Relaxed crystal structures

Si2CO6 (P42/mnm), relaxed in r2SCAN+rVV10:
{"group": "P4_2/mnm", "cell": {"a": 3.974, "c": 15.778}, "sites": [["Si", "4d", 0, 0.5, 0.25], ["C", "2a", 0, 0, 0], ["O", "4f", 0.2066, 0.2066, 0], ["O", "8j", 0.2493, 0.2493, 0.1964]]}

Si2CO6 (P21/c), relaxed in r2SCAN+rVV10:
{"group": "P2_1/a", "cell": {"a": 5.271, "b": 9.105, "c": 10.319, "beta": 97.38}, "sites": [["Si", "4e", 0.0376, 0.3338, 0.1538], ["Si", "4e", 0.0405, 0.6668, 0.161], ["O", "4e", 0.0503, 0.4986, 0.211], ["O", "4e", 0.2994, 0.2488, 0.2061], ["O", "4e", 0.3043, 0.749, 0.2122], ["O", "4e", -0.001, 0.3347, -0.0031], ["C", "4e", 0.2379, 0.0831, 0.4366], ["O", "4e", 0.3915, 0.1541, 0.4987], ["O", "4e", 0.0859, 0.0119, 0.3741]]}

Si2CO6 (R-3), relaxed in r2SCAN+rVV10:
{"group": "R-3", "cell": {"a": 13.397, "c": 15.184}, "sites": [["Si", "18f", 0.9987, 0.2306, 0.099], ["Si", "18f", 0.7682, -0.0004, 0.0988], ["O", "18f", 0.9031, 0.0957, 0.1052], ["O", "18f", 0.9733, 0.3073, 0.1662], ["O", "18f", 0.1227, 0.2466, 0.1225], ["O", "18f", -0.0008, 0.2765, 0.0001], ["C", "18f", 0.1735, 0.1325, 0.651], ["O", "18f", 0.228, 0.1103, 0.6041], ["O", "18f", 0.1172, 0.1538, 0.697]]}

Si2CO6 (I41/a), relaxed in r2SCAN+rVV10:
{"group": "I4_1/a", "origin": 2, "cell": {"a": 9.892, "c": 9.754}, "sites": [["Si", "16f", 0.1445, 0.4152, 0.1402], ["O", "16f", 0.1939, 0.5282, 0.0324], ["O", "16f", -0.016, 0.4294, 0.1664], ["C", "8d", 0, 0, 0.5], ["O", "16f", 0.0321, 0.1118, 0.4838]]}

Si2CO6 (I41/amd), relaxed in r2SCAN+rVV10:
{"group": "I4_1/amd", "origin": 2, "cell": {"a": 9.774, "c": 10.096}, "sites": [["Si", "16g", 0.3404, 0.5904, 0.875], ["C", "8c", 0, 0, 0], ["O", "16f", 0.2919, 0, 0], ["O", "16h", 0, 0.0635, 0.3449], ["O", "16h", 0, 0.1094, 0.0448]]}

Si2CO6 (Pmn21), relaxed in r2SCAN+rVV10:
{"group": "Pmn2_1", "cell": {"a": 9.068, "b": 5.056, "c": 4.832}, "sites": [["Si", "4b", 0.1585, 0.0648, 0], ["O", "4b", 0.2312, 0.0955, 0.3006], ["O", "2a", 0, -0.0789, 0.023], ["O", "4b", 0.1253, 0.3571, -0.139], ["C", "2a", 0, 0.4401, -0.2614], ["O", "2a", 0, 0.5837, -0.4583]]}

Si2CO6 (I4/m), relaxed in r2SCAN+rVV10:
{"group": "I4/m", "cell": {"a": 13.959, "c": 10.017}, "sites": [["Si", "16i", 0.1098, 0.2673, 0.1539], ["Si", "16i", 0.2674, 0.1107, 0.1534], ["O", "8h", 0.1193, 0.3011, 0], ["O", "8h", 0.3005, 0.1206, 0], ["O", "16i", 0.1704, 0.1707, 0.1783], ["O", "16i", -0.0004, 0.2455, 0.1893], ["O", "16i", 0.1492, 0.3521, 0.2482], ["C", "2a", 0, 0, 0], ["O", "4e", 0, 0, 0.116], ["C", "2b", 0, 0, 0.5], ["O", "4e", 0, 0, 0.3841], ["C", "4d", 0, 0.5, 0.25], ["O", "8g", 0, 0.5, 0.1341], ["C", "8h", 0.2302, 0.0494, 0.5], ["O", "8h", 0.2804, -0.0167, 0.5], ["O", "8h", 0.1795, 0.1157, 0.5]]}

Si2CO6 (Cmcm), relaxed in r2SCAN+rVV10:
{"group": "Cmcm", "cell": {"a": 9.831, "b": 14.049, "c": 14.094}, "sites": [["Si", "16h", 0.3409, 0.3906, 0.0141], ["Si", "16h", 0.1581, 0.2639, 0.1406], ["O", "16h", 0.2526, 0.3483, 0.1004], ["O", "16h", 0.3103, 0.3325, -0.0822], ["O", "8f", 0.5, 0.3838, 0.0404], ["O", "8f", 0, 0.2926, 0.1304], ["O", "8e", 0.2962, 0.5, 0], ["O", "8g", 0.1974, 0.2459, 0.25], ["C", "8g", 0.2478, 0.502, 0.25], ["O", "8g", 0.3589, 0.53, 0.25], ["O", "8g", 0.1371, 0.4734, 0.25], ["C", "4b", 0, 0.5, 0], ["O", "8f", 0, 0.5718, 0.0408], ["C", "4c", 0, 0.7525, 0.25], ["O", "4c", 0, 0.6698, 0.25], ["O", "4c", 0, 0.8351, 0.25]]}

Si2CO6 (C2/c), relaxed in r2SCAN+rVV10:
{"group": "C2/c", "cell": {"a": 10.161, "b": 9.662, "c": 9.033, "beta": 91.08}, "sites": [["Si", "8f", 0.1316, 0.1158, 0.341], ["Si", "8f", 0.1323, 0.1693, 0.6844], ["C", "4c", 0.25, 0.25, 0], ["C", "4e", 0, 0.457, 0.25], ["O", "4e", 0, 0.1626, 0.25], ["O", "4e", 0, 0.7628, 0.25], ["O", "8f", 0.0697, 0.4568, 0.3533], ["O", "8f", 0.1077, 0.1165, 0.5169], ["O", "8f", 0.1449, 0.2947, 0.0132], ["O", "8f", 0.1704, 0.0387, 0.7893], ["O", "8f", 0.2474, 0.2829, 0.6948]]}

Si2CO6 (I41/amd), relaxed in r2SCAN:
{"group": "I4_1/amd", "origin": 2, "cell": {"a": 9.854, "c": 10.058}, "sites": [["Si", "16g", 0.3418, 0.5918, 0.875], ["C", "8c", 0, 0, 0], ["O", "16f", 0.296, 0, 0], ["O", "16h", 0, 0.066, 0.3423], ["O", "16h", 0, 0.1107, 0.0393]]}

Si2CO6 (R-3), relaxed in r2SCAN:
{"group": "R-3", "cell": {"a": 13.482, "c": 15.142}, "sites": [["Si", "18f", 0.9989, 0.2302, 0.1001], ["Si", "18f", 0.7686, -0.0004, 0.1], ["O", "18f", 0.9016, 0.0972, 0.109], ["O", "18f", 0.9758, 0.3097, 0.1661], ["O", "18f", 0.1214, 0.2438, 0.1236], ["O", "18f", -0.0007, 0.2732, 0.0001], ["C", "18f", 0.1742, 0.1307, 0.6475], ["O", "18f", 0.2289, 0.1074, 0.6024], ["O", "18f", 0.1178, 0.1533, 0.6919]]}

Si2CO6 (Ima2), relaxed in r2SCAN+rVV10:
{"group": "Ima2", "cell": {"a": 9.444, "b": 8.853, "c": 5.291}, "sites": [["Si", "8c", 0.0819, 0.158, 0], ["C", "4b", 0.25, 0.653, 0.0006], ["O", "4a", 0, 0, 0.9838], ["O", "4b", 0.25, 0.1322, 0.9969], ["O", "4b", 0.25, 0.5221, 0.9981], ["O", "4b", 0.25, 0.7158, 0.5031], ["O", "8c", 0.035, 0.2415, 0.2586]]}

Si2CO6 (Imma), relaxed in r2SCAN:
{"group": "Imma", "cell": {"a": 5.309, "b": 9.511, "c": 8.868}, "sites": [["Si", "8h", 0, 0.0831, 0.1574], ["C", "4e", 0, 0.25, 0.6525], ["O", "4a", 0, 0, 0], ["O", "4e", 0, 0.25, 0.1298], ["O", "4e", 0, 0.25, 0.5218], ["O", "4e", 0, 0.25, 0.7834], ["O", "8g", 0.25, 0.0378, 0.25]]}
